Relaxed point defects in Li2MgSiTe4 (Pmn21)

Each is one defect in a periodic cell, named by the atoms that it adds and removes. Nearby atoms may have rearranged, and its site needn't be the most stable one. Unless it was free, the lattice is the bulk crystal's, which may come from another functional.

Te in place of one Li atom (Li11Mg6Si6Te25, charge -3), relaxed in r2SCAN:
48
Lattice="0 7.7761 -7.2493 8.6995 0 -7.2493 -8.6995 -7.7761 -7.2493" pbc="T T T"
Te -0.153 -1.183 -18.884
Te 1.835 2.292 -18.846
Si -0.155 1.177 -17.871
Te 2.277 -1.355 -16.004
Te -0.38 1.532 -15.37
Te 6.536 5.291 -15.398
Te -2.21 -2.822 -15.261
Te -4.519 0.748 -15.297
Te 4.634 1.235 -15.152
Li 2.209 2.418 -14.665
Si -4.281 -1.556 -14.501
Mg -0.044 -1.084 -14.512
Li -2.027 -5.432 -14.31
Te -4.339 -1.625 -11.979
Te 4.313 6.182 -12.034
Te 4.449 -0.985 -11.844
Te -2.256 2.387 -11.773
Te 1.901 2.69 -11.836
Te 0.15 -1.121 -11.728
Te 6.769 2.662 -11.694
Te -2.168 -5.34 -11.587
Li 2.464 -2.759 -11.284
Li -6.628 -2.76 -11.015
Si -0.072 1.306 -10.962
Li -2.035 -2.602 -10.885
Mg 4.309 1.506 -10.868
Mg -4.384 -6.856 -10.807
Li 2.041 5.233 -10.786
Li 6.503 5.173 -10.723
Mg -4.62 0.899 -10.603
Te 0.134 1.461 -8.419
Te -8.438 -6.266 -8.278
Te 2.408 -2.562 -8.265
Te -2.131 -2.358 -8.148
Te 4.469 1.058 -8.025
Te 2.304 5.011 -8.026
Li -2.702 -4.984 -7.292
Si 4.412 -1.374 -7.323
Mg 0.15 -1.07 -7.316
Li 2.294 2.419 -7.19
Li -1.978 2.683 -7.222
Mg 0.122 6.733 -7.194
Si -4.369 -1.43 -7.14
Te -5.101 -3.864 -6.518
Te -0.052 -1.069 -4.459
Te 2.059 2.382 -4.467
Li -2.28 -2.668 -3.762
Si -0.013 1.275 -3.513

Te in place of one Li atom (Li11Mg6Si6Te25, charge -2, atomic moments summing to 0.5 μB), loosely relaxed in r2SCAN:
48
Lattice="0 7.7761 -7.2493 8.6995 0 -7.2493 -8.6995 -7.7761 -7.2493" pbc="T T T"
Te -0.176 -1.163 -18.887
Te 1.869 2.296 -18.95
Si -0.112 1.185 -17.908
Te 2.113 -1.618 -15.822
Te -0.264 1.547 -15.404
Te 6.523 5.272 -15.351
Te -2.252 -2.828 -15.242
Te -4.469 0.749 -15.233
Li 2.231 2.475 -14.617
Si -4.311 -1.582 -14.453
Mg -0.228 -1.041 -14.428
Li -2.032 -5.437 -14.303
Te 4.31 6.229 -11.998
Te -4.328 -1.614 -11.921
Te 4.423 -1.141 -11.907
Te -2.138 2.461 -11.793
Te 1.968 2.651 -11.806
Te 0.081 -1.086 -11.67
Te 6.745 2.621 -11.689
Te -2.129 -5.317 -11.569
Li 2.354 -2.768 -11.274
Li -6.657 -2.685 -11.06
Si -0.02 1.33 -10.929
Mg 4.347 1.362 -10.861
Mg -4.381 -6.797 -10.764
Li -2.056 -2.621 -10.809
Mg -4.449 1.003 -10.818
Li 2.062 5.224 -10.77
Li 6.483 5.156 -10.72
Te 0.087 1.52 -8.404
Te -8.449 -6.259 -8.284
Te 2.415 -2.557 -8.237
Te -2.077 -2.371 -8.087
Te 4.464 1.043 -8.026
Te -4.145 1.152 -8.032
Te 2.275 5.028 -7.999
Li -2.611 -5.016 -7.364
Si 4.418 -1.367 -7.284
Mg 0.195 -1.023 -7.292
Si -4.311 -1.387 -7.203
Li 2.299 2.43 -7.183
Li -2.087 2.642 -7.209
Mg 0.107 6.745 -7.194
Te -5.235 -3.855 -6.929
Te -0.025 -1.056 -4.451
Te 2.064 2.431 -4.456
Li -2.192 -2.623 -3.68
Si 0.01 1.286 -3.518

Te in place of one Mg atom (Li12Mg5Si6Te25, charge +2), relaxed in r2SCAN:
48
Lattice="0 7.7761 -7.2493 8.6995 0 -7.2493 -8.6995 -7.7761 -7.2493" pbc="T T T"
Te 0.017 -1.09 -19.008
Si 0.002 1.258 -18.229
Te 0.013 -6.318 -15.584
Te 0.02 1.409 -15.621
Te -2.502 -2.673 -15.411
Te -4.308 1.044 -15.372
Te 6.35 5.157 -15.352
Te 4.322 1.037 -15.344
Si -4.448 -1.279 -14.484
Te 0.011 -1.245 -14.487
Li -2.251 2.602 -14.468
Li -2.23 -5.376 -14.428
Li 2.276 2.592 -14.425
Te -4.325 -1.42 -11.984
Te 4.367 -1.437 -11.986
Te 4.324 6.288 -11.994
Te -2.041 -5.229 -11.665
Te 2.036 -5.215 -11.658
Te -2.029 2.636 -11.736
Te 2.065 2.615 -11.7
Te 6.653 2.609 -11.684
Te -0.001 -0.978 -11.492
Mg -4.411 -6.703 -10.955
Li 6.571 5.249 -10.955
Li -2.174 -2.59 -10.867
Li -6.547 -2.541 -10.941
Mg -4.291 1.135 -10.902
Mg 4.377 1.128 -10.886
Li 2.097 5.272 -10.858
Li 2.204 -2.575 -10.85
Si 0.011 1.495 -10.825
Te -0.017 1.526 -8.321
Te -6.135 -2.722 -8.175
Te 2.277 -2.564 -8.111
Te -2.226 -2.516 -8.126
Te 4.318 1.005 -8.082
Te 2.302 5.194 -8.102
Mg -0.062 6.641 -7.358
Si 4.335 -1.358 -7.26
Li -6.465 -5.359 -7.163
Si -4.235 -1.293 -7.232
Mg 0.06 -1.043 -7.237
Li -2.276 2.549 -7.182
Li 2.246 2.547 -7.198
Te -0.008 -0.994 -4.443
Te 2.022 2.601 -4.45
Li -2.107 -2.5 -3.587
Si -0.009 1.363 -3.608

Te in place of one Mg atom (Li12Mg5Si6Te25, charge +1, atomic moments summing to 0.6 μB), relaxed in r2SCAN:
48
Lattice="0 7.7761 -7.2493 8.6995 0 -7.2493 -8.6995 -7.7761 -7.2493" pbc="T T T"
Te 0.005 -1.001 -19.033
Si -0.002 1.348 -18.188
Te 0.01 1.343 -15.671
Te 0 -6.262 -15.594
Te -2.562 -2.68 -15.426
Te -4.338 1.053 -15.381
Te 6.37 5.192 -15.37
Te 4.378 1.055 -15.346
Li -2.282 -5.324 -14.486
Si -4.471 -1.276 -14.511
Li -2.176 2.52 -14.517
Li 2.199 2.486 -14.495
Te 0.008 -1.685 -14.178
Te -4.358 -1.402 -12.003
Te 4.381 -1.412 -11.988
Te 4.339 6.307 -11.983
Te -2.056 -5.189 -11.743
Te 2.042 -5.168 -11.731
Te -2.023 2.588 -11.749
Te 2.041 2.573 -11.732
Te 6.666 2.643 -11.684
Te -0.019 -1.054 -11.36
Mg -4.37 -6.667 -10.959
Li -6.598 -2.483 -10.941
Mg 4.382 1.148 -10.903
Mg -4.34 1.155 -10.915
Li 2.104 5.24 -10.883
Li 6.612 5.308 -10.922
Li -2.25 -2.621 -10.814
Li 2.245 -2.589 -10.807
Si 0.005 1.444 -10.804
Te 0.002 1.535 -8.292
Te -6.091 -2.679 -8.199
Te 2.304 -2.609 -8.066
Te -2.186 -2.547 -8.075
Te 4.296 0.993 -8.095
Te 2.242 5.228 -8.114
Si 4.343 -1.364 -7.253
Mg -0.068 6.702 -7.347
Li -6.449 -5.276 -7.22
Si -4.203 -1.287 -7.244
Mg 0.084 -1.05 -7.249
Li -2.249 2.589 -7.178
Li 2.259 2.593 -7.196
Te 0.005 -0.971 -4.449
Te 2.037 2.63 -4.45
Li -2.097 -2.53 -3.627
Si 0.004 1.389 -3.615

Li in place of one Te atom (Li13Mg6Si6Te23, charge +1), relaxed in r2SCAN:
48
Lattice="0 7.7761 -7.2493 8.6995 0 -7.2493 -8.6995 -7.7761 -7.2493" pbc="T T T"
Te 0.014 -1.002 -18.809
Si -0.002 1.441 -18.08
Mg -0.184 -1.17 -15.86
Te -0.038 1.548 -15.555
Te -0.06 -6.422 -15.515
Te -2.454 -2.716 -15.432
Te 4.219 1.058 -15.401
Te -4.342 0.979 -15.335
Te 6.219 5.164 -15.297
Te 2.163 -2.542 -15.088
Si -4.409 -1.384 -14.52
Li -2.248 -5.287 -14.404
Li -2.315 2.579 -14.382
Li 2.191 2.652 -14.387
Li 1.642 -0.311 -12.437
Te -4.23 -1.583 -11.995
Te 4.254 -1.285 -11.968
Te 4.273 6.383 -11.924
Te 2.072 -5.294 -11.794
Te -2.007 -5.07 -11.67
Te 1.897 2.417 -11.677
Te -2.1 2.542 -11.654
Te 6.662 2.56 -11.695
Mg -4.328 1.003 -10.994
Li 6.473 5.193 -10.954
Mg -4.346 -6.59 -10.9
Li -1.84 -2.325 -10.874
Si -0.182 0.965 -10.821
Mg 4.325 1.275 -10.786
Li 2.084 5.126 -10.842
Li -6.466 -2.558 -10.694
Li 3.153 -3.261 -10.397
Te -0.106 1.537 -8.301
Te -2.393 -2.526 -8.097
Te 2.16 -2.477 -8.026
Te 4.273 1.078 -7.986
Te 2.231 5.149 -8.035
Li -6.499 -5.311 -7.309
Si -4.413 -1.262 -7.27
Mg -0.111 6.536 -7.278
Si 4.234 -1.291 -7.188
Mg -0.15 -0.968 -7.194
Li -2.346 2.499 -7.194
Li 2.112 2.516 -7.106
Te -0.043 -1.06 -4.391
Te 1.982 2.6 -4.34
Li -2.192 -2.551 -3.588
Si -0.036 1.298 -3.542

Li in place of one Te atom (Li13Mg6Si6Te23, charge +3), loosely relaxed in r2SCAN:
48
Lattice="0 7.7761 -7.2493 8.6995 0 -7.2493 -8.6995 -7.7761 -7.2493" pbc="T T T"
Te 0.044 -1.041 -18.865
Si -0.075 1.377 -18.107
Mg 0.168 -1.445 -15.865
Te 0.147 1.297 -15.606
Te 0.041 -6.336 -15.545
Te -2.239 -2.771 -15.376
Te 6.465 5.213 -15.421
Te -4.116 1.013 -15.331
Si -4.103 -1.329 -14.48
Li -1.981 2.608 -14.539
Li 2.257 2.64 -14.537
Li -2.204 -5.353 -14.41
Te 4.378 6.148 -12.058
Te 4.181 -1.371 -12.019
Te 1.862 -5.156 -11.902
Te -3.875 -1.366 -11.939
Te -2.137 -5.23 -11.67
Te -1.952 2.333 -11.722
Te 6.78 2.557 -11.736
Te 2.222 2.711 -11.706
Li -6.314 -2.502 -11.3
Mg -4.299 -6.89 -10.915
Li 2.054 -2.631 -10.944
Mg -4.885 0.983 -10.904
Li 6.571 5.153 -10.882
Mg 4.552 1.132 -10.819
Si 0.171 2.082 -10.61
Li 2.196 5.374 -10.645
Li -3.598 -3.483 -10.072
Li -2.105 0.01 -9.722
Te -5.99 -2.751 -8.382
Te 2.365 -2.554 -8.227
Te -4.302 1.06 -8.159
Te 0.062 1.618 -8.215
Te 4.351 1.013 -8.053
Te -2.069 -2.361 -8.049
Te 2.465 5.251 -7.893
Li -6.339 -5.371 -7.388
Si 4.418 -1.369 -7.316
Si -4.254 -1.298 -7.258
Mg 0.058 6.638 -7.273
Li -2.277 2.662 -7.191
Mg 0.307 -1.056 -7.115
Li 2.388 2.61 -7.068
Te 0.019 -1.073 -4.371
Te 2.144 2.472 -4.364
Li -2.254 -2.52 -3.693
Si 0.058 1.301 -3.556

Li in place of one Te atom (Li13Mg6Si6Te23, charge -1), relaxed in r2SCAN:
48
Lattice="0 7.7761 -7.2493 8.6995 0 -7.2493 -8.6995 -7.7761 -7.2493" pbc="T T T"
Te -0.048 -1.037 -18.793
Si -0.044 1.406 -18.052
Mg -0.222 -1.283 -15.854
Te -0.08 -6.473 -15.463
Te -0.014 1.431 -15.521
Te -2.503 -2.679 -15.322
Te -4.362 1.051 -15.266
Te 4.227 1.081 -15.313
Te 6.28 5.129 -15.221
Te 1.97 -2.619 -15.102
Li 2.187 2.8 -14.486
Li -2.235 -5.265 -14.381
Si -4.462 -1.329 -14.436
Li -2.22 2.663 -14.41
Li 2.216 -0.081 -13.527
Te -4.277 -1.506 -11.896
Te 4.299 -1.389 -11.94
Te 4.239 6.36 -11.879
Te 2.019 -5.302 -11.747
Te 1.886 2.256 -11.746
Te -2.089 2.543 -11.672
Te -2.075 -5.119 -11.635
Te 6.607 2.519 -11.607
Li -1.763 -2.291 -10.954
Li 2.033 5.007 -10.86
Mg -4.392 -6.623 -10.827
Si -0.225 0.896 -10.79
Mg -4.33 1.111 -10.843
Mg 4.277 1.087 -10.767
Li 6.413 5.151 -10.848
Li 2.526 -2.89 -10.621
Li -6.521 -2.567 -10.595
Te -1.776 -2.628 -8.273
Te -0.085 1.714 -8.295
Te 2.145 -2.35 -8.004
Te 2.2 5.153 -7.997
Te 4.307 1.095 -7.948
Si -4.173 -1.489 -7.407
Li -6.574 -5.263 -7.278
Si 4.287 -1.294 -7.169
Mg -0.069 -0.796 -7.177
Mg -0.126 6.499 -7.211
Li -2.37 2.472 -7.119
Li 2.148 2.528 -7.058
Te -0.071 -1.069 -4.371
Te 1.947 2.576 -4.297
Li -2.244 -2.596 -3.519
Si -0.069 1.264 -3.488

Li in place of one Te atom (Li13Mg6Si6Te23, charge -3), relaxed in r2SCAN:
48
Lattice="0 7.7761 -7.2493 8.6995 0 -7.2493 -8.6995 -7.7761 -7.2493" pbc="T T T"
Te 0.135 -1.174 -19.003
Si 0.405 1.149 -17.945
Li -0.636 2.594 -16.241
Te 0.103 -6.369 -15.608
Te -4.25 0.982 -15.365
Te 6.615 5.209 -15.36
Te 4.109 1.109 -15.264
Te -2.104 -2.461 -15.242
Te 1.958 -2.348 -15.218
Mg -0.28 -0.196 -14.732
Si -4.231 -1.372 -14.453
Li -2.059 -5.142 -14.345
Li 1.691 2.241 -14.34
Li -2.37 2.526 -14.088
Te 2.324 -5.361 -12.012
Te 4.472 6.236 -12
Te -4.213 -1.551 -11.908
Te 4.26 -1.374 -11.873
Te 0.028 -0.932 -11.864
Te 6.747 2.566 -11.748
Te -1.843 -5.302 -11.562
Te 2.068 2.636 -11.623
Te -2.041 2.595 -11.472
Mg -4.146 -6.798 -10.954
Li 1.997 -2.768 -11.01
Li -6.491 -2.617 -10.753
Li -1.888 -2.602 -10.776
Mg -4.295 1.039 -10.844
Mg 4.398 1.207 -10.774
Si 0.063 1.305 -10.787
Li 6.669 5.234 -10.785
Li 2.259 5.302 -10.829
Te 1.209 -3.308 -8.477
Te 0.051 1.282 -8.253
Te 2.447 5.167 -8.071
Te -2.598 -2.606 -8.016
Te 4.557 1.114 -8.016
Li -6.344 -5.108 -7.474
Si 4.292 -1.476 -7.422
Mg -0.185 -1.327 -7.312
Li -2.23 2.556 -7.345
Mg 0.134 6.601 -7.269
Si -4.613 -1.282 -7.173
Li 2.339 2.463 -7.227
Te 0.065 -1.073 -4.487
Te 2.171 2.487 -4.416
Li -2.127 -2.465 -3.577
Si 0.068 1.296 -3.634

Li in place of one Te atom (Li13Mg6Si6Te23, charge +2, atomic moments summing to 0.5 μB), relaxed in r2SCAN:
48
Lattice="0 7.7761 -7.2493 8.6995 0 -7.2493 -8.6995 -7.7761 -7.2493" pbc="T T T"
Te 0.04 -1.024 -18.861
Si -0.034 1.393 -18.09
Mg 0.173 -1.411 -15.868
Te 0.127 1.329 -15.583
Te 0.046 -6.337 -15.539
Te -2.237 -2.751 -15.394
Te 6.447 5.202 -15.381
Te -4.152 1.009 -15.346
Si -4.112 -1.33 -14.477
Li 2.286 2.605 -14.469
Li -2.213 -5.342 -14.431
Li -2.036 2.568 -14.434
Te 4.206 -1.371 -12.03
Te 4.356 6.177 -12.04
Te 1.918 -5.139 -11.854
Te -3.893 -1.347 -11.946
Te -2.103 -5.224 -11.677
Te -2.003 2.546 -11.658
Te 6.76 2.547 -11.724
Te 2.129 2.694 -11.691
Li -6.314 -2.466 -11.272
Mg -4.535 1.207 -11.05
Mg -4.298 -6.858 -10.929
Li 2.051 -2.582 -10.913
Mg 4.431 1.182 -10.891
Li 6.562 5.153 -10.905
Si 0.135 1.507 -10.768
Li 2.179 5.291 -10.651
Li -3.587 -3.467 -10.086
Li -2.031 -0.005 -9.673
Te -6.001 -2.755 -8.38
Te 2.345 -2.562 -8.183
Te -4.304 1.043 -8.206
Te 0.043 1.594 -8.232
Te 4.354 1.009 -8.087
Te -2.071 -2.394 -8.034
Te 2.462 5.239 -7.89
Li -6.354 -5.347 -7.34
Si 4.4 -1.363 -7.304
Si -4.246 -1.298 -7.276
Mg 0.051 6.629 -7.279
Li -2.266 2.615 -7.194
Mg 0.286 -0.978 -7.119
Li 2.347 2.568 -7.11
Te 0.043 -1.068 -4.355
Te 2.132 2.497 -4.384
Li -2.224 -2.494 -3.659
Si 0.057 1.304 -3.557

Li in place of one Te atom (Li13Mg6Si6Te23, charge -2, atomic moments summing to 0.3 μB), loosely relaxed in r2SCAN:
48
Lattice="0 7.7761 -7.2493 8.6995 0 -7.2493 -8.6995 -7.7761 -7.2493" pbc="T T T"
Te 2.299 2.341 -19.15
Te 0.16 -1.251 -18.968
Si 0.284 1.039 -17.817
Te -2.119 -2.554 -15.338
Te 2.096 -2.498 -15.293
Te -3.964 1.084 -15.338
Te 6.594 5.216 -15.31
Te 4.03 1.158 -15.232
Mg -0.053 -0.578 -15.135
Li -2.043 -5.216 -14.38
Si -4.106 -1.316 -14.408
Li 1.811 2.436 -14.25
Te 0.144 -0.808 -12.123
Te 4.494 6.261 -11.996
Te -4.025 -1.559 -11.88
Te 4.256 -1.423 -11.846
Te 6.739 2.485 -11.796
Te -1.829 -5.355 -11.578
Te 2.136 2.73 -11.561
Te -2.011 2.623 -11.462
Mg -4.183 -6.769 -10.975
Li 1.967 -2.795 -10.976
Li -6.365 -2.634 -10.852
Si 0.122 1.343 -10.88
Li 6.663 5.134 -10.885
Mg -4.251 1.02 -10.807
Mg 4.422 1.165 -10.762
Li 2.315 5.377 -10.758
Li -1.543 -2.642 -10.748
Li -1.321 -5.318 -8.822
Te 0.802 -3.504 -8.589
Te -8.562 -6.375 -8.391
Te 0.104 1.252 -8.344
Te -2.602 -2.398 -8.028
Te 4.557 1.081 -8.005
Te 2.512 5.317 -8.02
Li -6.324 -5.283 -7.388
Si 4.246 -1.498 -7.408
Li -2.195 2.526 -7.394
Mg -0.108 -1.32 -7.282
Li 2.36 2.52 -7.305
Mg 0.116 6.628 -7.233
Si -4.631 -1.216 -7.14
Li -3.286 -4.531 -6.455
Te 0.107 -1.1 -4.478
Te 2.17 2.477 -4.482
Si 0.086 1.284 -3.668
Li -2.078 -2.451 -3.512

Li in place of one Si atom (Li13Mg6Si5Te24, charge -3), relaxed in r2SCAN:
48
Lattice="0 7.7761 -7.2493 8.6995 0 -7.2493 -8.6995 -7.7761 -7.2493" pbc="T T T"
Te 0.052 -1.173 -18.956
Li -0.007 1.432 -18.214
Te -0.03 -6.454 -15.565
Te -0.025 1.729 -15.491
Te -2.245 -2.434 -15.36
Te 2.245 -2.41 -15.419
Te -4.389 1.039 -15.391
Te 6.382 5.154 -15.371
Te 4.339 1.071 -15.341
Mg -0.002 -0.773 -14.565
Li -2.266 -5.132 -14.495
Si -4.317 -1.288 -14.484
Li -2.253 2.454 -14.329
Li 2.173 2.47 -14.322
Te 4.372 -1.374 -12
Te -4.328 -1.327 -11.968
Te 4.374 6.235 -11.967
Te -2.276 -5.102 -11.869
Te 2.204 -4.997 -11.876
Te 0.033 -1.053 -11.688
Te 6.669 2.539 -11.687
Te -2.033 2.553 -11.587
Te 2.044 2.603 -11.575
Mg -4.2 -6.688 -10.96
Li -6.561 -2.609 -11.007
Mg -4.515 1.26 -10.956
Li -2.185 -2.637 -10.903
Li 2.21 -2.573 -10.865
Mg 4.361 1.131 -10.892
Li 6.697 5.225 -10.907
Si 0.006 1.288 -10.814
Li 2.131 5.267 -10.813
Te 0.026 1.341 -8.272
Te -2.38 -2.655 -8.071
Te 2.329 -2.671 -8.063
Te 4.34 0.964 -8.093
Te 2.385 5.155 -8.083
Li -6.477 -5.112 -7.267
Si -4.38 -1.3 -7.286
Mg -0.031 -1.27 -7.292
Si 4.349 -1.398 -7.238
Li -2.214 2.512 -7.219
Li 2.256 2.51 -7.17
Mg 0.028 6.52 -7.108
Te -0.022 -1.108 -4.464
Te 2.051 2.423 -4.425
Li -2.171 -2.567 -3.623
Si -0.007 1.258 -3.577

Li in place of one Si atom (Li13Mg6Si5Te24, charge -2, atomic moments summing to 0.6 μB), relaxed in r2SCAN:
48
Lattice="0 7.7761 -7.2493 8.6995 0 -7.2493 -8.6995 -7.7761 -7.2493" pbc="T T T"
Te 0.183 -1.003 -19.025
Li -0.353 1.447 -18.139
Te -0.045 -6.457 -15.586
Te 0.038 1.749 -15.518
Te 2.253 -2.493 -15.374
Te -2.193 -2.407 -15.377
Te -4.347 1.064 -15.386
Te 4.318 1.027 -15.312
Te 6.405 5.126 -15.345
Mg 0.043 -0.773 -14.581
Li -2.273 -5.128 -14.55
Si -4.282 -1.275 -14.502
Li -2.207 2.495 -14.365
Li 2.197 2.49 -14.274
Te 4.311 -1.498 -11.983
Te -4.34 -1.323 -11.984
Te 4.443 6.261 -11.953
Te -2.396 -4.997 -11.922
Te 2.133 -5.109 -11.836
Te -0.003 -1.025 -11.71
Te 6.641 2.53 -11.678
Te -2.024 2.584 -11.614
Te 2.055 2.582 -11.556
Mg -4.253 -6.656 -10.966
Li -6.564 -2.624 -10.964
Li -2.194 -2.569 -10.887
Mg 4.348 1.051 -10.898
Mg -4.434 1.226 -10.92
Li 6.789 5.266 -10.918
Li 2.072 -2.599 -10.792
Si 0.001 1.301 -10.805
Li 2.181 5.273 -10.832
Te 0.014 1.359 -8.272
Te -2.349 -2.644 -8.076
Te 4.348 0.951 -8.106
Te 2.438 5.156 -8.106
Te 2.355 -2.67 -8.022
Li -6.509 -5.216 -7.292
Si -4.371 -1.35 -7.273
Mg -0.009 -1.244 -7.276
Si 4.388 -1.392 -7.224
Li -2.235 2.483 -7.199
Li 2.267 2.503 -7.196
Mg 0.068 6.511 -7.2
Te -0.009 -1.111 -4.456
Te 2.016 2.451 -4.447
Li -2.151 -2.549 -3.592
Si -0.02 1.258 -3.598

Mg in place of one Te atom (Li12Mg7Si6Te23, charge +2), relaxed in r2SCAN:
48
Lattice="0 7.7761 -7.2493 8.6995 0 -7.2493 -8.6995 -7.7761 -7.2493" pbc="T T T"
Te -0.022 -0.911 -18.87
Si -0.025 1.506 -18.078
Mg 0.166 -1.27 -15.909
Te 0.12 1.446 -15.575
Te 0.104 -6.324 -15.493
Te -4.148 1.074 -15.387
Te 4.4 1.14 -15.407
Te -2.184 -2.67 -15.325
Te 6.43 5.153 -15.275
Si -4.125 -1.271 -14.549
Li -2.163 -5.308 -14.424
Li -2.053 2.605 -14.382
Li 2.275 2.617 -14.383
Te 4.366 -1.431 -12.085
Te -4.079 -1.263 -11.957
Te 4.302 6.185 -11.951
Te 1.951 -5.056 -11.813
Te -2.091 -5.075 -11.664
Te 1.954 2.304 -11.664
Te 6.726 2.548 -11.604
Te -1.999 2.684 -11.645
Li -6.466 -2.464 -11.223
Mg -4.29 -6.806 -10.983
Mg -4.409 1.403 -10.973
Mg 4.388 1.09 -10.851
Li 6.546 5.184 -10.863
Li 2.264 -2.55 -10.803
Si -0.115 1.181 -10.671
Li 2.116 4.977 -10.745
Mg -1.622 -0.959 -10.608
Li -3.869 -3.605 -10.02
Te -6.051 -2.668 -8.353
Te 0.059 1.717 -8.173
Te 2.304 -2.515 -8.08
Te -2.061 -2.339 -8.138
Te 4.427 0.987 -8.033
Te 2.484 5.246 -7.921
Li -6.33 -5.273 -7.286
Si -4.242 -1.2 -7.331
Mg 0.047 6.621 -7.307
Si 4.399 -1.369 -7.216
Mg 0.268 -0.813 -7.075
Li -2.225 2.562 -7.07
Li 2.396 2.567 -7.148
Te 2.122 2.547 -4.391
Te 0.075 -1.052 -4.311
Li -2.134 -2.477 -3.545
Si 0.066 1.319 -3.51

Mg in place of one Te atom (Li12Mg7Si6Te23, charge +4), loosely relaxed in r2SCAN:
48
Lattice="0 7.7761 -7.2493 8.6995 0 -7.2493 -8.6995 -7.7761 -7.2493" pbc="T T T"
Te 2.048 2.395 -18.987
Te 0.098 -1.174 -18.791
Si 0.057 1.231 -18.031
Mg -0.283 -1.465 -15.951
Te -0.084 -6.404 -15.47
Te -2.572 -2.872 -15.496
Te 4.219 1.028 -15.366
Te -0.037 1.278 -15.433
Te 6.168 5.241 -15.339
Te -4.316 0.922 -15.218
Te 2.307 -2.602 -15.14
Si -4.409 -1.458 -14.481
Li -2.273 2.579 -14.528
Li 1.985 3.022 -14.476
Li -2.211 -5.3 -14.252
Mg 1.981 0.019 -13.786
Te -4.129 -1.677 -11.967
Te 4.097 -1.199 -12.04
Te 4.209 6.234 -11.952
Te 1.942 2.18 -11.714
Te -2.193 2.534 -11.726
Te 6.768 2.601 -11.682
Te -2.008 -5.356 -11.515
Mg -4.457 0.85 -10.962
Li 6.447 5.206 -10.998
Li -1.906 -2.727 -10.856
Mg -4.369 -6.812 -10.769
Li 2.003 5.26 -10.77
Li -6.361 -2.666 -10.732
Mg 4.654 1.202 -10.602
Li 2.905 -3.158 -10.546
Si -0.178 2.005 -10.504
Te 2.112 -2.247 -8.178
Te -2.184 -2.514 -8.082
Te -0.196 1.809 -8.103
Te 2.181 5.163 -8.006
Te 4.274 1.165 -7.883
Li -6.505 -5.418 -7.257
Si -4.23 -1.346 -7.309
Mg -0.142 6.553 -7.267
Si 4.214 -1.227 -7.188
Mg -0.069 -0.879 -7.128
Li -2.558 2.707 -7.082
Li 2.2 2.635 -6.974
Te -0.146 -1.05 -4.374
Te 2.078 2.493 -4.26
Li -2.353 -2.428 -3.581
Si 0.016 1.296 -3.48

Mg in place of one Te atom (Li12Mg7Si6Te23, charge -2), relaxed in r2SCAN:
48
Lattice="0 7.7761 -7.2493 8.6995 0 -7.2493 -8.6995 -7.7761 -7.2493" pbc="T T T"
Te 0.095 -1.264 -18.988
Te 2.076 2.286 -19.02
Si 0.051 1.088 -18.08
Te -0.045 -6.423 -15.596
Te 0.014 1.036 -15.565
Te -2.357 -2.684 -15.425
Te 4.26 0.964 -15.343
Te -4.197 1.12 -15.269
Te 6.263 5.218 -15.318
Li -1.878 2.922 -14.723
Li -2.238 -5.284 -14.501
Si -4.261 -1.284 -14.511
Mg 0.115 -1.593 -14.374
Li 2.12 2.455 -14.415
Te -4.082 -1.529 -12.006
Te 4.326 6.365 -11.869
Te -1.978 -5.467 -11.78
Te 3.544 -1.215 -11.757
Te -2.088 2.728 -11.771
Li -1.65 -2.753 -11.646
Mg 0.578 -0.851 -11.598
Te 6.503 2.581 -11.643
Te 1.962 2.858 -11.648
Li -6.373 -2.592 -10.857
Mg -4.179 1.044 -10.85
Li 6.566 5.225 -10.883
Li 1.95 5.466 -10.899
Mg -4.374 -6.634 -10.808
Mg 4.11 1.263 -10.762
Si -0.043 1.526 -10.702
Li 2.297 -3.198 -10.398
Te -1.594 -2.376 -8.919
Te -6.207 -2.773 -8.181
Te -0.072 1.978 -8.165
Te 2.361 5.312 -8.125
Te 4.256 1.11 -7.958
Te 2.181 -2.422 -7.844
Mg -0.077 -0.713 -7.398
Li -6.467 -5.321 -7.299
Mg -0.05 6.555 -7.283
Si -4.116 -1.502 -7.16
Li -2.491 2.565 -7.166
Si 4.295 -1.27 -7.149
Li 2.243 2.735 -7.118
Te -0.335 -1.023 -4.539
Te 1.941 2.496 -4.412
Li -2.705 -2.397 -3.641
Si -0.155 1.301 -3.622

Mg in place of one Te atom (Li12Mg7Si6Te23, charge -4), loosely relaxed in r2SCAN:
48
Lattice="0 7.7761 -7.2493 8.6995 0 -7.2493 -8.6995 -7.7761 -7.2493" pbc="T T T"
Te 0.14 -1.293 -19.136
Si 0.005 1.027 -17.9
Te 0.023 -6.485 -15.54
Te -4.341 0.986 -15.376
Te 4.273 1.072 -15.413
Te 6.442 5.064 -15.373
Te 2.1 -2.607 -15.304
Te -2.035 -2.506 -15.18
Te -0.054 1.237 -14.64
Li -2.162 -5.205 -14.488
Si -4.162 -1.352 -14.427
Li 2.28 2.628 -14.344
Mg 0.262 -1.319 -13.471
Si -0.357 1.596 -12.087
Te -2.485 3.162 -12.057
Te -4.037 -1.317 -11.885
Te 3.796 -1.234 -11.895
Te 4.459 6.211 -11.927
Te -2.08 -5.5 -11.789
Te 1.908 -5.315 -11.787
Te 6.572 2.523 -11.62
Te 1.961 2.849 -11.626
Li -1.71 -2.862 -11.457
Mg -4.355 -6.769 -10.918
Li 1.703 -2.745 -10.862
Mg -4.362 1.379 -10.938
Li -6.411 -2.538 -10.792
Mg 4.084 1.237 -10.824
Li 2.162 5.365 -10.763
Li 6.764 5.176 -10.739
Mg -0.376 -0.418 -10.404
Te -1.518 -2.493 -8.739
Te 0.057 1.447 -8.27
Te 2.323 -2.491 -8.076
Te 4.434 1.001 -8.022
Te 2.531 5.082 -8.028
Li -2.248 -4.957 -7.541
Mg 0.101 6.43 -7.362
Li -6.466 -5.217 -7.256
Si -4.321 -1.449 -7.266
Si 4.447 -1.407 -7.234
Li -2.226 2.35 -7.199
Li 2.237 2.411 -7.151
Mg 0.135 -0.988 -7.114
Te 2.023 2.488 -4.39
Te -0.123 -1.105 -4.32
Li -2.583 -2.221 -3.58
Si -0.059 1.29 -3.557
